Relaxed structures from a DFT study of these cases:
- tetrakis(ethylmethylamido)hafnium adsorbed on a full inhibitor layer of acetic acid (bound by AcOH → C2H3O2* + ½ H2; 7.4 per nm²) on bare W(110)
- the reaction Hf(NEtMe)4 → C12H31HfN4* + H* (by C-H scission; Hf(NEtMe)4 = tetrakis(ethylmethylamido)hafnium) at a full inhibitor layer of acetic acid (bound by AcOH → C2H3O2* + ½ H2; 7.4 per nm²) on bare W(110)
- the reaction Hf(NEtMe)4 → Hf(NEtMe)3* + NEtMe* (Hf(NEtMe)4 = tetrakis(ethylmethylamido)hafnium) at a full inhibitor layer of acetic acid (bound by AcOH → C2H3O2* + ½ H2; 7.4 per nm²) on bare W(110)
- the reaction [C2H3O2]* + Hf(NEtMe)4 → NEtMe* + [C2H3O2]Hf(NEtMe)3* (Hf(NEtMe)4 = tetrakis(ethylmethylamido)hafnium) at a full inhibitor layer of acetic acid (bound by AcOH → C2H3O2* + ½ H2; 7.4 per nm²) on bare W(110)
- tetrakis(ethylmethylamido)hafnium adsorbed on a full inhibitor layer of acetic acid (bound by AcOH → C2H3O2* + ½ H2; 7.4 per nm²), less one molecule per cell, on bare W(110)
- the reaction Hf(NEtMe)4 → C12H31HfN4* + H* (by C-H scission; Hf(NEtMe)4 = tetrakis(ethylmethylamido)hafnium) at a full inhibitor layer of acetic acid (bound by AcOH → C2H3O2* + ½ H2; 7.4 per nm²), less one molecule per cell, on bare W(110)
- the reaction [C2H3O2]* + Hf(NEtMe)4 → NEtMe* + [C2H3O2]Hf(NEtMe)3* (Hf(NEtMe)4 = tetrakis(ethylmethylamido)hafnium) at a full inhibitor layer of acetic acid (bound by AcOH → C2H3O2* + ½ H2; 7.4 per nm²), less one molecule per cell, on bare W(110)
- the reaction Hf(NEtMe)4 → Hf(NEtMe)3* + NEtMe* (Hf(NEtMe)4 = tetrakis(ethylmethylamido)hafnium) at a full inhibitor layer of acetic acid (bound by AcOH → C2H3O2* + ½ H2; 7.4 per nm²), less one molecule per cell, on bare W(110)

They can include metastable forms and reference structures, such as a clean host or a free molecule. Learned potentials proposed many of the starting structures, and made any amorphous part.

A slab (C20H30O20W84), relaxed in r2SCAN+rVV10 with the first 42 atoms held:
154
Lattice="12.9382 0 0 -5.9863 11.47 0 0 0 25" pbc="T T F"
W 3.862 0.273 6
W 11.586 0.819 6
W 6.373 1.365 6
W 1.159 1.912 6
W 8.883 2.458 6
W 3.669 3.004 6
W -1.545 3.55 6
W 6.179 4.096 6
W 0.965 4.643 6
W 8.69 5.189 6
W 3.476 5.735 6
W -1.738 6.281 6
W 5.986 6.827 6
W 0.772 7.374 6
W 8.497 7.92 6
W 3.283 8.466 6
W -1.931 9.012 6
W 5.793 9.558 6
W 0.579 10.104 6
W -4.635 10.651 6
W 3.09 11.197 6
W 0 0 8.235
W 7.724 0.546 8.235
W 2.51 1.092 8.235
W 10.235 1.639 8.235
W 5.021 2.185 8.235
W -0.193 2.731 8.235
W 7.531 3.277 8.235
W 2.317 3.823 8.235
W 10.042 4.37 8.235
W 4.828 4.916 8.235
W -0.386 5.462 8.235
W 7.338 6.008 8.235
W 2.124 6.554 8.235
W -3.09 7.101 8.235
W 4.635 7.647 8.235
W -0.579 8.193 8.235
W 7.145 8.739 8.235
W 1.931 9.285 8.235
W -3.283 9.832 8.235
W 4.441 10.378 8.235
W -0.772 10.924 8.235
W 3.859 0.273 10.468
W 11.591 0.817 10.469
W 6.375 1.364 10.484
W 1.155 1.92 10.473
W 8.887 2.456 10.466
W 3.67 3.005 10.458
W -1.552 3.548 10.467
W 6.18 4.088 10.467
W 0.967 4.639 10.467
W 8.683 5.189 10.462
W 3.478 5.734 10.467
W -1.737 6.283 10.464
W 5.974 6.812 10.451
W 0.771 7.37 10.48
W 8.495 7.923 10.458
W 3.278 8.464 10.464
W -1.928 9.015 10.454
W 5.798 9.561 10.463
W 0.579 10.109 10.465
W -4.62 10.67 10.455
W 3.094 11.194 10.458
W 7.154 8.748 12.537
W 7.736 0.535 12.686
W 2.528 1.079 12.677
W 10.219 1.647 12.675
W 5.012 2.199 12.687
W -0.178 2.725 12.68
W 7.511 3.291 12.672
W 2.317 3.838 12.687
W 10.034 4.357 12.674
W 4.813 4.936 12.678
W -0.415 5.466 12.664
W 7.347 6.012 12.658
W 2.116 6.548 12.673
W -3.108 7.114 12.656
W 4.677 7.652 12.663
W -0.59 8.193 12.682
W 1.957 9.267 12.664
W -3.293 9.83 12.685
W 4.449 10.366 12.683
W -0.755 10.903 12.661
W 6.942 11.468 12.68
O 7.301 3.222 14.743
O 4.887 5.225 14.747
O -0.47 5.682 14.737
O -3.292 7 14.737
O 1.972 9.032 14.736
O -0.555 10.966 14.725
O 7.498 0.334 14.775
O 2.516 0.822 14.755
O 10.241 1.894 14.752
O 5.234 2.384 14.771
O 0.046 2.854 14.765
O 2.108 3.709 14.751
O 9.989 4.111 14.758
O 7.536 6.284 14.759
O 2.143 6.809 14.769
O 4.794 7.456 14.768
O -0.661 7.904 14.764
O -3.293 10.067 14.764
O 4.624 10.503 14.754
O 6.723 11.259 14.776
C 8.579 6.703 15.343
C -0.647 6.778 15.343
C 2.105 7.936 15.348
C 0.498 11.304 15.343
C 6.252 2.857 15.353
C 10.098 2.999 15.352
C 1.088 3.269 15.354
C 4.887 6.336 15.353
C 5.654 10.906 15.361
C -3.359 11.183 15.356
C 6.259 2.987 16.844
C 10.08 2.984 16.848
C 1.109 3.25 16.85
C 5.013 6.3 16.843
C -0.847 6.709 16.825
C 8.52 6.916 16.824
C 2.246 8.005 16.837
C 0.498 11.082 16.823
C 5.626 10.93 16.859
C -3.327 11.194 16.852
H -1.587 5.937 17.04
H 7.73 7.638 17.043
H 0.104 10.085 17.014
H 6.665 3.96 17.114
H 5.986 5.882 17.095
H 3.098 8.645 17.07
H 12.079 0.374 17.226
H 3.111 0.648 17.211
H 9.677 2.038 17.206
H 0.708 2.304 17.214
H 11.108 3.08 17.21
H 2.123 3.396 17.215
H 9.496 3.819 17.23
H 0.469 4.054 17.223
H -3.472 7.292 17.199
H -1.175 7.67 17.217
H 6.197 10.08 17.245
H -2.782 10.327 17.222
H 4.6 10.86 17.215
H -4.354 11.146 17.226
H 1.499 11.187 17.236
H 5.806 0.319 17.303
H 6.925 2.235 17.27
H 5.257 2.869 17.251
H 4.254 5.638 17.261
H 8.26 5.984 17.33
H 0.086 6.417 17.312
H 2.39 7.017 17.265
H 4.93 7.295 17.271
H 1.363 8.469 17.273

A slab (C32H62HfN4O20W84), relaxed in r2SCAN+rVV10 with the first 42 atoms held:
203
Lattice="12.9382 0 0 -5.9863 11.47 0 0 0 32.5" pbc="T T F"
W 3.862 0.273 6
W 11.586 0.819 6
W 6.373 1.365 6
W 1.159 1.912 6
W 8.883 2.458 6
W 3.669 3.004 6
W -1.545 3.55 6
W 6.179 4.096 6
W 0.965 4.643 6
W 8.69 5.189 6
W 3.476 5.735 6
W -1.738 6.281 6
W 5.986 6.827 6
W 0.772 7.374 6
W 8.497 7.92 6
W 3.283 8.466 6
W -1.931 9.012 6
W 5.793 9.558 6
W 0.579 10.104 6
W -4.635 10.651 6
W 3.09 11.197 6
W 0 0 8.235
W 7.724 0.546 8.235
W 2.51 1.092 8.235
W 10.235 1.639 8.235
W 5.021 2.185 8.235
W -0.193 2.731 8.235
W 7.531 3.277 8.235
W 2.317 3.823 8.235
W 10.042 4.37 8.235
W 4.828 4.916 8.235
W -0.386 5.462 8.235
W 7.338 6.008 8.235
W 2.124 6.554 8.235
W -3.09 7.101 8.235
W 4.635 7.647 8.235
W -0.579 8.193 8.235
W 7.145 8.739 8.235
W 1.931 9.285 8.235
W -3.283 9.832 8.235
W 4.441 10.378 8.235
W -0.772 10.924 8.235
W 3.668 3.004 10.441
W -1.552 3.549 10.45
W 3.861 0.275 10.456
W 11.592 0.809 10.463
W 6.374 1.361 10.47
W 1.155 1.921 10.458
W 8.885 2.451 10.452
W 6.182 4.086 10.451
W 0.968 4.639 10.455
W 8.681 5.196 10.46
W 3.477 5.734 10.458
W -1.742 6.287 10.46
W 5.982 6.847 10.481
W 0.769 7.373 10.477
W 8.493 7.922 10.49
W 3.285 8.465 10.469
W -1.934 9.012 10.466
W 5.797 9.558 10.485
W 0.579 10.107 10.464
W -4.628 10.639 10.477
W 3.095 11.187 10.455
W 2.526 1.112 12.639
W 10.211 1.652 12.639
W 7.508 3.255 12.648
W 10.035 4.356 12.639
W 4.804 4.894 12.634
W -0.425 5.465 12.643
W 12.926 0.021 12.671
W 7.752 0.529 12.671
W 5.016 2.183 12.671
W -0.186 2.751 12.657
W 2.303 3.849 12.677
W 7.347 5.973 12.653
W 2.093 6.55 12.659
W -3.096 7.073 12.694
W 4.667 7.638 12.704
W -0.593 8.191 12.688
W 1.966 9.266 12.666
W -3.256 9.873 12.695
W 4.445 10.366 12.7
W -0.729 10.903 12.661
W 7.13 8.76 12.829
H -4.114 8.475 13.602
O 12.632 0.133 14.701
O 7.593 0.335 14.746
O 2.552 0.983 14.708
O 10.179 1.913 14.715
O 5.233 2.318 14.747
O 0.021 2.903 14.739
O 7.301 3.147 14.721
O 2.081 3.759 14.735
O 9.966 4.119 14.715
O 4.834 5.038 14.68
O -0.474 5.644 14.699
O 7.605 5.876 14.712
O 1.972 9.024 14.735
O -3.009 10.272 14.745
O -0.447 10.951 14.729
O -3.287 6.765 14.794
O 2.046 6.797 14.761
O 4.602 7.245 14.796
O -0.677 7.864 14.774
O 4.59 10.743 14.76
C 6.942 8.738 15.128
H 5.943 9.146 15.212
C 6.256 2.779 15.333
C 10.016 3.01 15.318
C 1.053 3.332 15.335
C 4.71 6.108 15.34
C 8.634 6.259 15.35
C -0.629 6.728 15.331
H 6.796 7.679 15.308
C 2.045 7.92 15.347
C 0.61 11.291 15.332
C 5.574 11.32 15.315
C -3.109 11.389 15.317
H -5.077 10.37 16.16
H -4.149 8.897 16.266
C 7.77 9.293 16.283
C 11.517 0.258 16.746
C 3.168 0.034 16.776
H 11.776 1.313 16.791
C 6.259 2.899 16.825
C 9.866 3.011 16.807
C 1.071 3.305 16.831
C 4.739 5.947 16.825
C 8.568 6.167 16.831
C -0.737 6.607 16.815
C 2.145 7.983 16.839
C 0.663 11.062 16.809
H 3.785 0.918 16.94
H 5.344 8.488 16.896
H -1.517 5.88 17.042
H 0.178 10.111 17.025
H 9.141 3.762 17.098
H 6.439 3.938 17.092
H 4.308 4.981 17.084
H 7.971 5.306 17.122
H 5.784 5.963 17.145
H 3.011 8.595 17.103
H -2.317 10.611 17.134
H 10.537 0.081 17.179
H 9.557 2.033 17.161
H 1.244 2.276 17.158
H 7.076 2.31 17.242
H 5.308 2.581 17.249
H 0.11 3.63 17.228
H 1.873 3.936 17.212
H 0.194 6.208 17.217
H 8.057 7.058 17.22
H 1.693 11.06 17.16
H 2.24 0.161 17.337
H 6.085 0.362 17.333
H 10.819 3.271 17.277
H 9.552 6.111 17.285
H 4.23 6.747 17.34
H 2.235 6.991 17.269
H -0.962 7.564 17.271
H 1.266 8.472 17.251
H 6.293 11.182 17.3
N 7.241 9.016 17.667
C 5.796 8.817 17.833
H 5.249 9.702 18.173
H -2.681 8.122 18.444
H -1.462 9.383 18.492
H 5.582 8.031 18.572
H 0.631 0.157 18.928
C -2.136 8.792 19.127
H 7.336 5.121 19.361
H -2.533 5.776 19.485
H 6.113 6.381 19.482
H 3.598 0.797 19.614
H -0.048 1.612 19.642
Hf 7.984 8.908 19.573
H -0.897 11.322 19.55
H -1.507 8.154 19.771
C 0.336 0.618 19.878
N -3.068 9.594 19.885
C 6.983 5.954 19.987
H 5.286 11.298 20.028
H 9.367 4.499 20.131
C 4.286 0.19 20.208
N 7.992 6.962 20.227
C 9.945 5.386 20.396
H 1.232 0.731 20.491
C 6.236 11.255 20.593
N 6.654 9.88 20.795
C -2.438 10.481 20.841
H 6.627 5.517 20.933
H 4.732 0.823 20.978
H -2.195 5.071 21.073
C 9.076 6.455 21.061
H 4.701 9.154 21.21
H -3.225 7.295 21.357
H -1.728 9.91 21.464
H -3.209 10.857 21.519
H 12.006 0.249 21.569
C 5.715 9.176 21.647
H 6.036 8.145 21.805
H 8.657 6.041 21.994
H 5.627 9.657 22.633

A slab (C32H62HfN4O20W84), relaxed in r2SCAN+rVV10 with the first 42 atoms held:
203
Lattice="12.9382 0 0 -5.9863 11.47 0 0 0 32.5" pbc="T T F"
W 3.862 0.273 6
W 11.586 0.819 6
W 6.373 1.365 6
W 1.159 1.912 6
W 8.883 2.458 6
W 3.669 3.004 6
W -1.545 3.55 6
W 6.179 4.096 6
W 0.965 4.643 6
W 8.69 5.189 6
W 3.476 5.735 6
W -1.738 6.281 6
W 5.986 6.827 6
W 0.772 7.374 6
W 8.497 7.92 6
W 3.283 8.466 6
W -1.931 9.012 6
W 5.793 9.558 6
W 0.579 10.104 6
W -4.635 10.651 6
W 3.09 11.197 6
W 0 0 8.235
W 7.724 0.546 8.235
W 2.51 1.092 8.235
W 10.235 1.639 8.235
W 5.021 2.185 8.235
W -0.193 2.731 8.235
W 7.531 3.277 8.235
W 2.317 3.823 8.235
W 10.042 4.37 8.235
W 4.828 4.916 8.235
W -0.386 5.462 8.235
W 7.338 6.008 8.235
W 2.124 6.554 8.235
W -3.09 7.101 8.235
W 4.635 7.647 8.235
W -0.579 8.193 8.235
W 7.145 8.739 8.235
W 1.931 9.285 8.235
W -3.283 9.832 8.235
W 4.441 10.378 8.235
W -0.772 10.924 8.235
W 8.887 2.452 10.45
W 3.667 3.007 10.443
W 3.094 11.187 10.449
W 3.86 0.279 10.453
W 11.595 0.806 10.465
W 6.373 1.362 10.469
W 1.153 1.922 10.46
W -1.551 3.55 10.453
W 6.181 4.087 10.452
W 0.966 4.642 10.46
W 8.683 5.194 10.46
W 3.477 5.735 10.46
W -1.739 6.284 10.463
W 5.982 6.844 10.483
W 0.768 7.372 10.477
W 8.494 7.919 10.485
W 3.286 8.463 10.468
W -1.936 9.012 10.462
W 5.798 9.556 10.483
W 0.578 10.108 10.459
W -4.63 10.641 10.478
W 2.52 1.117 12.634
W 10.219 1.643 12.634
W 7.512 3.253 12.646
W 10.04 4.348 12.646
W 4.81 4.896 12.64
W 12.919 0.021 12.688
W 7.754 0.529 12.667
W 5.016 2.186 12.67
W -0.185 2.753 12.663
W 2.303 3.856 12.681
W -0.426 5.471 12.663
W 7.349 5.967 12.657
W 2.086 6.556 12.664
W -3.099 7.069 12.686
W 4.665 7.634 12.709
W -0.598 8.195 12.68
W 1.959 9.27 12.656
W -3.255 9.876 12.686
W 4.441 10.357 12.688
W -0.731 10.909 12.654
W 7.13 8.754 12.821
H -4.111 8.479 13.597
O 12.589 0.103 14.735
O 7.594 0.346 14.745
O 2.54 0.994 14.701
O 10.208 1.87 14.708
O 0.029 2.898 14.746
O 7.307 3.142 14.713
O 2.087 3.757 14.742
O 9.975 4.075 14.727
O 4.842 5.04 14.686
O -0.512 5.685 14.735
O 7.62 5.851 14.725
O 1.946 9.051 14.718
O -2.978 10.293 14.721
O 4.562 10.672 14.735
O -0.448 10.967 14.717
O 5.234 2.326 14.751
O -3.275 6.74 14.774
O 2.01 6.825 14.773
O 4.563 7.241 14.815
O -0.708 7.906 14.759
C 6.954 8.712 15.101
H 6.823 7.648 15.247
C 6.259 2.792 15.329
C 10.04 2.961 15.321
C 1.065 3.313 15.342
C 4.601 6.094 15.344
C 8.662 6.218 15.347
C -0.712 6.778 15.34
C 2.001 7.955 15.344
H 5.959 9.107 15.268
C 5.54 11.22 15.329
C 0.602 11.315 15.328
C -3.109 11.401 15.304
H -4.056 8.838 16.092
H -4.989 10.313 16.109
C 7.871 9.234 16.2
C 3.126 0.036 16.769
C 6.267 2.948 16.817
C 9.91 2.93 16.811
C 1.087 3.307 16.839
H 3.345 5.287 16.797
C 4.277 5.858 16.786
C 8.674 6.08 16.829
C -0.975 6.734 16.812
C 2.075 8.059 16.835
C 0.622 11.115 16.81
C 5.466 11.453 16.798
H 3.841 0.842 16.941
H 11.74 1.012 17.006
H 0.092 10.193 17.039
H 9.672 1.925 17.147
H 9.134 3.619 17.126
H 6.527 3.979 17.051
H -1.288 5.732 17.098
H -1.752 7.458 17.052
H 2.993 8.593 17.093
H 0.428 2.534 17.23
H 5.298 2.706 17.25
H 2.105 3.15 17.194
H 0.739 4.28 17.2
H 5.042 5.235 17.241
H 7.85 5.45 17.152
H 9.616 5.667 17.172
H 1.246 8.659 17.199
H -2.485 10.569 17.167
H 1.645 11.085 17.183
H 4.458 11.264 17.163
H 2.2 0.3 17.284
H 6.066 0.449 17.307
H 7.046 2.322 17.253
H 10.852 3.246 17.27
H 2.062 7.087 17.313
H 8.556 7.063 17.293
H 6.268 7.206 17.329
H 5.328 8.701 17.301
H 6.179 10.801 17.312
H 4.164 6.771 17.352
H -0.083 6.989 17.38
N 7.427 8.963 17.613
C 6.198 8.209 17.757
H 5.942 8.081 18.828
H -2.126 8.593 18.941
H -1.282 10.139 18.946
H 2.914 1.393 19.347
H 5.101 10.303 19.264
H 6.842 6.128 19.355
Hf 8.045 9.084 19.541
C -1.929 9.486 19.546
H 4.554 0.806 19.646
H 12.14 1.06 19.622
H 8.296 5.176 19.625
N -3.174 10.116 19.936
H 10.407 1.101 19.996
H -1.944 6.415 20.045
C 3.593 1.025 20.117
C 7.662 5.965 20.057
C 11.371 0.687 20.303
N 8.382 7.196 20.312
C 5.359 10.63 20.275
H -1.344 9.16 20.423
N 6.616 10.019 20.658
H 3.755 1.825 20.844
C -2.98 11.263 20.805
H 10.199 5.059 20.853
H 4.551 10.268 20.933
H 7.228 5.558 20.984
C -2.405 6.09 20.981
H 2.039 0.065 21.237
H 11.592 1.066 21.302
C -3.558 7.022 21.358
H -3.143 8.003 21.615
H -2.323 10.981 21.646
H -1.639 6.093 21.761
C 6.817 9.984 22.095
H 8.901 6.638 22.276
H 7.762 9.487 22.341
H 6.861 10.986 22.544
H 6.016 9.427 22.604

A slab (C20H30O20W84), relaxed in r2SCAN+rVV10 with the first 42 atoms held:
154
Lattice="12.9382 0 0 -5.9863 11.47 0 0 0 25" pbc="T T F"
W 3.862 0.273 6
W 11.586 0.819 6
W 6.373 1.365 6
W 1.159 1.912 6
W 8.883 2.458 6
W 3.669 3.004 6
W -1.545 3.55 6
W 6.179 4.096 6
W 0.965 4.643 6
W 8.69 5.189 6
W 3.476 5.735 6
W -1.738 6.281 6
W 5.986 6.827 6
W 0.772 7.374 6
W 8.497 7.92 6
W 3.283 8.466 6
W -1.931 9.012 6
W 5.793 9.558 6
W 0.579 10.104 6
W -4.635 10.651 6
W 3.09 11.197 6
W 0 0 8.235
W 7.724 0.546 8.235
W 2.51 1.092 8.235
W 10.235 1.639 8.235
W 5.021 2.185 8.235
W -0.193 2.731 8.235
W 7.531 3.277 8.235
W 2.317 3.823 8.235
W 10.042 4.37 8.235
W 4.828 4.916 8.235
W -0.386 5.462 8.235
W 7.338 6.008 8.235
W 2.124 6.554 8.235
W -3.09 7.101 8.235
W 4.635 7.647 8.235
W -0.579 8.193 8.235
W 7.145 8.739 8.235
W 1.931 9.285 8.235
W -3.283 9.832 8.235
W 4.441 10.378 8.235
W -0.772 10.924 8.235
W 3.859 0.273 10.469
W 11.591 0.817 10.47
W 6.376 1.364 10.484
W 1.156 1.919 10.472
W 8.887 2.456 10.466
W 3.671 3.005 10.459
W -1.552 3.548 10.467
W 6.18 4.088 10.467
W 0.966 4.64 10.467
W 8.683 5.19 10.462
W 3.478 5.735 10.468
W -1.736 6.284 10.464
W 5.974 6.812 10.45
W 0.771 7.37 10.479
W 8.495 7.923 10.458
W 3.278 8.464 10.464
W -1.928 9.015 10.454
W 5.798 9.562 10.463
W 0.578 10.108 10.465
W -4.62 10.671 10.455
W 3.093 11.194 10.458
W 7.154 8.75 12.536
W 12.928 -0.001 12.681
W 7.736 0.534 12.686
W 2.528 1.079 12.679
W 10.219 1.647 12.676
W 5.012 2.199 12.685
W -0.179 2.725 12.679
W 7.511 3.292 12.673
W 2.317 3.838 12.686
W 10.035 4.36 12.671
W 4.811 4.936 12.68
W -0.414 5.468 12.666
W 7.346 6.013 12.657
W 2.116 6.55 12.673
W -3.109 7.114 12.657
W 4.677 7.653 12.662
W -0.592 8.191 12.682
W 1.957 9.268 12.665
W -3.293 9.831 12.686
W 4.449 10.367 12.684
W -0.755 10.901 12.663
O 7.299 3.223 14.744
O 4.885 5.227 14.75
O -0.471 5.681 14.739
O -3.297 7.01 14.737
O 1.972 9.031 14.737
O -0.554 10.965 14.728
O 7.499 0.336 14.774
O 2.516 0.823 14.756
O 10.239 1.9 14.751
O 5.233 2.385 14.769
O 0.044 2.855 14.761
O 2.107 3.707 14.75
O 9.993 4.117 14.755
O 7.534 6.291 14.759
O 2.142 6.807 14.766
O 4.795 7.459 14.767
O -0.662 7.903 14.766
O -3.293 10.068 14.765
O 4.623 10.506 14.754
O 6.722 11.264 14.779
C 10.098 3.006 15.35
C 8.573 6.718 15.343
C -0.652 6.777 15.344
C 2.101 7.933 15.348
C 0.497 11.309 15.344
C 6.251 2.857 15.353
C 1.086 3.27 15.351
C 4.884 6.339 15.353
C 5.652 10.91 15.363
C -3.361 11.184 15.358
C 6.254 2.989 16.843
C 10.081 2.988 16.846
C 1.102 3.244 16.848
C 5.019 6.309 16.843
C -0.867 6.705 16.824
C 8.509 6.953 16.822
C 2.225 7.995 16.839
C 0.495 11.1 16.825
C 5.621 10.934 16.86
C -3.335 11.192 16.853
H -1.658 5.979 17.021
H 7.67 7.617 17.038
H 0.125 10.094 17.024
H 6.619 3.98 17.109
H 6.008 5.929 17.089
H 3.054 8.658 17.089
H 12.099 0.364 17.229
H 3.061 0.663 17.217
H 9.612 2.072 17.201
H 0.769 2.268 17.202
H 11.113 3.005 17.206
H 2.103 3.456 17.218
H 9.56 3.862 17.233
H 0.405 3.997 17.225
H -3.508 7.406 17.175
H -1.14 7.679 17.226
H 6.165 10.068 17.247
H -2.752 10.348 17.221
H 4.592 10.894 17.212
H -4.359 11.095 17.223
H 1.491 11.23 17.244
H 5.783 0.325 17.294
H 6.951 2.267 17.27
H 5.258 2.832 17.252
H 4.287 5.62 17.267
H 0.039 6.346 17.315
H 2.389 7.008 17.261
H 4.902 7.301 17.271
H 1.322 8.428 17.267
H 8.333 6.014 17.353
